Relaxed crystal structures

Sc2RuPt (Fm-3m), relaxed in r2SCAN:
{"group": "Fm-3m", "cell": {"a": 6.453}, "sites": [["Sc", "8c", 0.25, 0.25, 0.25], ["Ru", "4a", 0, 0, 0], ["Pt", "4b", 0.5, 0.5, 0.5]]}

Sc15Ru8Pt8Si (F-43m), relaxed in r2SCAN:
{"group": "F-43m", "cell": {"a": 12.838}, "sites": [["Si", "4a", 0, 0, 0], ["Sc", "4b", 0.5, 0.5, 0.5], ["Sc", "4c", 0.25, 0.25, 0.25], ["Sc", "4d", 0.75, 0.75, 0.75], ["Sc", "24f", 0.2475, 0, 0], ["Sc", "24g", -0.0001, 0.25, 0.25], ["Ru", "16e", 0.1211, 0.1211, 0.1211], ["Ru", "16e", 0.6247, 0.6247, 0.6247], ["Pt", "16e", 0.8777, 0.8777, 0.8777], ["Pt", "16e", 0.3747, 0.3747, 0.3747]]}

Sc15VRu8Pt8 (F-43m), relaxed in r2SCAN:
{"group": "F-43m", "cell": {"a": 12.865}, "sites": [["V", "4a", 0, 0, 0], ["Sc", "4b", 0.5, 0.5, 0.5], ["Sc", "4c", 0.25, 0.25, 0.25], ["Sc", "4d", 0.75, 0.75, 0.75], ["Sc", "24f", 0.2472, 0, 0], ["Sc", "24g", -0.0001, 0.25, 0.25], ["Ru", "16e", 0.1234, 0.1234, 0.1234], ["Ru", "16e", 0.6249, 0.6249, 0.6249], ["Pt", "16e", 0.8756, 0.8756, 0.8756], ["Pt", "16e", 0.3749, 0.3749, 0.3749]]}

Sc15VRu8Pt8 (F-43m), no spin, relaxed in r2SCAN:
{"group": "F-43m", "cell": {"a": 12.867}, "sites": [["V", "4a", 0, 0, 0], ["Sc", "4b", 0.5, 0.5, 0.5], ["Sc", "4c", 0.25, 0.25, 0.25], ["Sc", "4d", 0.75, 0.75, 0.75], ["Sc", "24f", 0.2495, 0, 0], ["Sc", "24g", -0.0009, 0.25, 0.25], ["Ru", "16e", 0.1182, 0.1182, 0.1182], ["Ru", "16e", 0.625, 0.625, 0.625], ["Pt", "16e", 0.8766, 0.8766, 0.8766], ["Pt", "16e", 0.3737, 0.3737, 0.3737]]}

Sc15VRu8OsPt7 (R3m), relaxed in r2SCAN:
{"group": "R3m", "cell": {"a": 9.082, "c": 22.255}, "sites": [["V", "3a", 0, 0, -0.0004], ["Sc", "3a", 0, 0, 0.2521], ["Sc", "3a", 0, 0, 0.4981], ["Sc", "3a", 0, 0, 0.7497], ["Sc", "9b", 0.1685, 0.8315, 0.0827], ["Sc", "9b", 0.8332, 0.1668, 0.9168], ["Sc", "9b", 0.8332, 0.1668, 0.1664], ["Sc", "9b", 0.165, 0.835, 0.3341], ["Ru", "3a", 0, 0, 0.118], ["Ru", "9b", 0.1576, 0.8424, 0.9601], ["Ru", "3a", 0, 0, 0.6252], ["Ru", "9b", 0.8345, 0.1655, 0.7918], ["Pt", "3a", 0, 0, 0.8771], ["Pt", "9b", 0.8362, 0.1638, 0.0409], ["Os", "3a", 0, 0, 0.3741], ["Pt", "9b", 0.4987, 0.5013, 0.8752]]}

Sc15VRu8OsPt7 (R3m), relaxed in PBEsol:
{"group": "R3m", "cell": {"a": 9.012, "c": 22.081}, "sites": [["V", "3a", 0, 0, -0.0005], ["Sc", "3a", 0, 0, 0.252], ["Sc", "3a", 0, 0, 0.4982], ["Sc", "3a", 0, 0, 0.7497], ["Sc", "9b", 0.1684, 0.8316, 0.0827], ["Sc", "9b", 0.8332, 0.1668, 0.9168], ["Sc", "9b", 0.8331, 0.1669, 0.1663], ["Sc", "9b", 0.1651, 0.8349, 0.3341], ["Ru", "3a", 0, 0, 0.1181], ["Ru", "9b", 0.1577, 0.8423, 0.9601], ["Ru", "3a", 0, 0, 0.6251], ["Ru", "9b", 0.8344, 0.1656, 0.7918], ["Pt", "3a", 0, 0, 0.8769], ["Pt", "9b", 0.8359, 0.1641, 0.0409], ["Os", "3a", 0, 0, 0.374], ["Pt", "9b", 0.4986, 0.5014, 0.8752]]}

Sc15WRu8OsPt7 (R3m), relaxed in r2SCAN:
{"group": "R3m", "cell": {"a": 9.105, "c": 22.314}, "sites": [["W", "3a", 0, 0, -0.0003], ["Sc", "3a", 0, 0, 0.2521], ["Sc", "3a", 0, 0, 0.4983], ["Sc", "3a", 0, 0, 0.7497], ["Sc", "9b", 0.1692, 0.8308, 0.0831], ["Sc", "9b", 0.8323, 0.1677, 0.9164], ["Sc", "9b", 0.8331, 0.1669, 0.1662], ["Sc", "9b", 0.1651, 0.8349, 0.3341], ["Ru", "3a", 0, 0, 0.1173], ["Ru", "9b", 0.1566, 0.8434, 0.9602], ["Ru", "3a", 0, 0, 0.6252], ["Ru", "9b", 0.8343, 0.1657, 0.7918], ["Pt", "3a", 0, 0, 0.8758], ["Pt", "9b", 0.8342, 0.1658, 0.0413], ["Os", "3a", 0, 0, 0.3738], ["Pt", "9b", 0.4979, 0.5021, 0.8753]]}

Sc15VFeRu8Pt7 (R3m), relaxed in r2SCAN:
{"group": "R3m", "cell": {"a": 9.077, "c": 22.299}, "sites": [["V", "3a", 0, 0, -0.0002], ["Sc", "3a", 0, 0, 0.2502], ["Sc", "3a", 0, 0, 0.4999], ["Sc", "3a", 0, 0, 0.7497], ["Sc", "9b", 0.1668, 0.8332, 0.0824], ["Sc", "9b", 0.8353, 0.1647, 0.9179], ["Sc", "9b", 0.8331, 0.1669, 0.1664], ["Sc", "9b", 0.1647, 0.8353, 0.3336], ["Ru", "3a", 0, 0, 0.1232], ["Ru", "9b", 0.1646, 0.8354, 0.959], ["Ru", "3a", 0, 0, 0.625], ["Ru", "9b", 0.8329, 0.1671, 0.7916], ["Pt", "3a", 0, 0, 0.8756], ["Pt", "9b", 0.8343, 0.1657, 0.0414], ["Fe", "3a", 0, 0, 0.375], ["Pt", "9b", 0.4997, 0.5003, 0.8751]]}

Sc15VReRu8Pt7 (R3m), relaxed in PBEsol:
{"group": "R3m", "cell": {"a": 9.015, "c": 22.092}, "sites": [["V", "3a", 0, 0, -0.0012], ["Sc", "3a", 0, 0, 0.2522], ["Sc", "3a", 0, 0, 0.4978], ["Sc", "3a", 0, 0, 0.7497], ["Sc", "9b", 0.1684, 0.8316, 0.0827], ["Sc", "9b", 0.8332, 0.1668, 0.9167], ["Sc", "9b", 0.833, 0.167, 0.1664], ["Sc", "9b", 0.165, 0.835, 0.3341], ["Ru", "3a", 0, 0, 0.1181], ["Ru", "9b", 0.1571, 0.8429, 0.96], ["Ru", "3a", 0, 0, 0.6251], ["Ru", "9b", 0.8351, 0.1649, 0.792], ["Pt", "3a", 0, 0, 0.8769], ["Pt", "9b", 0.8362, 0.1638, 0.0409], ["Re", "3a", 0, 0, 0.3738], ["Pt", "9b", 0.4989, 0.5011, 0.8751]]}

Sc15Ru8OsPt7Si (Cm), relaxed in PBEsol:
{"group": "Cm", "cell": {"a": 12.726, "b": 8.997, "c": 8.992, "beta": 90.01}, "sites": [["Si", "2a", -0.0016, 0, 0.0005], ["Sc", "2a", 0.2494, 0, 0.0034], ["Sc", "2a", 0.4975, 0, 0.0039], ["Sc", "2a", 0.7491, 0, 0.0004], ["Sc", "2a", 0.0008, 0, 0.4993], ["Sc", "2a", 0.2521, 0, 0.496], ["Sc", "2a", 0.4989, 0, 0.4959], ["Sc", "2a", 0.7521, 0, 0.4995], ["Sc", "4b", 0.9984, 0.2517, 0.2483], ["Sc", "4b", 0, 0.2482, 0.7523], ["Sc", "4b", 0.2513, 0.2467, 0.2493], ["Sc", "4b", 0.25, 0.2499, 0.751], ["Ru", "2a", 0.1196, 0, 0.2402], ["Ru", "2a", 0.121, 0, 0.7586], ["Ru", "2a", 0.6258, 0, 0.2497], ["Ru", "2a", 0.6248, 0, 0.7505], ["Ru", "4b", 0.8786, 0.2413, -0.0009], ["Ru", "4b", 0.8756, 0.2491, 0.5015], ["Pt", "2a", 0.8777, 0, 0.2432], ["Pt", "2a", 0.8779, 0, 0.7561], ["Os", "2a", 0.3744, 0, 0.2491], ["Pt", "2a", 0.3748, 0, 0.7507], ["Pt", "4b", 0.1219, 0.2442, 0], ["Pt", "4b", 0.1254, 0.2498, 0.5004]]}

Sc15Ru8IrPt7Si (Cm), relaxed in PBEsol:
{"group": "Cm", "cell": {"a": 12.74, "b": 8.994, "c": 8.991, "beta": 90.01}, "sites": [["Si", "2a", -0.0007, 0, 0.0005], ["Sc", "2a", 0.2487, 0, 0.002], ["Sc", "2a", 0.4984, 0, 0.0024], ["Sc", "2a", 0.7494, 0, 0.0002], ["Sc", "2a", 0.0008, 0, 0.4997], ["Sc", "2a", 0.2515, 0, 0.4977], ["Sc", "2a", 0.4996, 0, 0.4978], ["Sc", "2a", 0.7521, 0, 0.4997], ["Sc", "4b", 0.9991, 0.2502, 0.2482], ["Sc", "4b", 0.0002, 0.2482, 0.7524], ["Sc", "4b", 0.251, 0.248, 0.2493], ["Sc", "4b", 0.25, 0.2499, 0.7509], ["Ru", "2a", 0.1208, 0, 0.2414], ["Ru", "2a", 0.1214, 0, 0.7583], ["Ru", "2a", 0.6254, 0, 0.2497], ["Ru", "2a", 0.6248, 0, 0.7506], ["Ru", "4b", 0.8785, 0.2422, -0.0003], ["Ru", "4b", 0.8755, 0.2499, 0.5007], ["Pt", "2a", 0.878, 0, 0.2433], ["Pt", "2a", 0.878, 0, 0.7563], ["Ir", "2a", 0.3747, 0, 0.2492], ["Pt", "2a", 0.3748, 0, 0.7509], ["Pt", "4b", 0.122, 0.2443, 0.0002], ["Pt", "4b", 0.1254, 0.2496, 0.5001]]}

Sc13Ru7IrPt6Si (P1), relaxed in r2SCAN:
{"group": "P1", "cell": {"a": 7.844, "b": 7.846, "c": 7.842, "alpha": 99.6, "beta": 99.58, "gamma": 99.62}, "sites": [["Si", "1a", 0.0002, 0.0004, 0.0004], ["Sc", "1a", 0.3562, 0.931, 0.2146], ["Sc", "1a", 0.2124, 0.3537, 0.9291], ["Sc", "1a", 0.9269, 0.2121, 0.3554], ["Sc", "1a", 0.6426, 0.0716, 0.7858], ["Sc", "1a", 0.7888, 0.6429, 0.0705], ["Sc", "1a", 0.0703, 0.7886, 0.6434], ["Sc", "1a", 0.7133, 0.8607, 0.4286], ["Sc", "1a", 0.4285, 0.7147, 0.858], ["Sc", "1a", 0.8558, 0.426, 0.7123], ["Sc", "1a", 0.144, 0.5709, 0.2854], ["Sc", "1a", 0.5716, 0.284, 0.1462], ["Sc", "1a", 0.2879, 0.1439, 0.5701], ["Sc", "1a", 0.5038, 0.4998, 0.5022], ["Ru", "1a", 0.2414, 0.2415, 0.2416], ["Ru", "1a", 0.1045, 0.689, 0.9651], ["Ru", "1a", 0.9652, 0.1042, 0.6895], ["Ru", "1a", 0.6895, 0.9648, 0.1036], ["Ru", "1a", 0.392, 0.8217, 0.5356], ["Ru", "1a", 0.5354, 0.3927, 0.823], ["Ru", "1a", 0.823, 0.5362, 0.3924], ["Pt", "1a", 0.7563, 0.7564, 0.7564], ["Pt", "1a", 0.8953, 0.3137, 0.0352], ["Pt", "1a", 0.0349, 0.8948, 0.3136], ["Pt", "1a", 0.3138, 0.0348, 0.8952], ["Ir", "1a", 0.6074, 0.1784, 0.4645], ["Pt", "1a", 0.4648, 0.6071, 0.1783], ["Pt", "1a", 0.1786, 0.4647, 0.6076]]}

Sc15VRu8OsPt7 (Cm), relaxed in r2SCAN:
{"group": "Cm", "cell": {"a": 12.854, "b": 9.086, "c": 9.08, "beta": 89.96}, "sites": [["V", "2a", 0.9922, 0, 0.0153], ["Sc", "2a", 0.2477, 0, -0.001], ["Sc", "2a", 0.5002, 0, -0.0004], ["Sc", "2a", 0.749, 0, 0.0017], ["Sc", "2a", 0.9984, 0, 0.4963], ["Sc", "2a", 0.2498, 0, 0.4994], ["Sc", "2a", 0.5001, 0, 0.5007], ["Sc", "2a", 0.7523, 0, 0.4971], ["Sc", "4b", 0.9992, 0.249, 0.2506], ["Sc", "4b", 0.0004, 0.2473, 0.7511], ["Sc", "4b", 0.2516, 0.2538, 0.2485], ["Sc", "4b", 0.2499, 0.2505, 0.75], ["Ru", "2a", 0.12, 0, 0.2372], ["Ru", "2a", 0.1212, 0, 0.7582], ["Ru", "2a", 0.625, 0, 0.2494], ["Ru", "2a", 0.6251, 0, 0.7502], ["Ru", "4b", 0.8806, 0.2395, -0.0012], ["Ru", "4b", 0.8748, 0.2501, 0.5002], ["Os", "2a", 0.8796, 0, 0.2398], ["Pt", "2a", 0.8773, 0, 0.7553], ["Pt", "2a", 0.3737, 0, 0.2478], ["Pt", "2a", 0.3746, 0, 0.7511], ["Pt", "4b", 0.1225, 0.2445, -0.0005], ["Pt", "4b", 0.1255, 0.2491, 0.5]]}
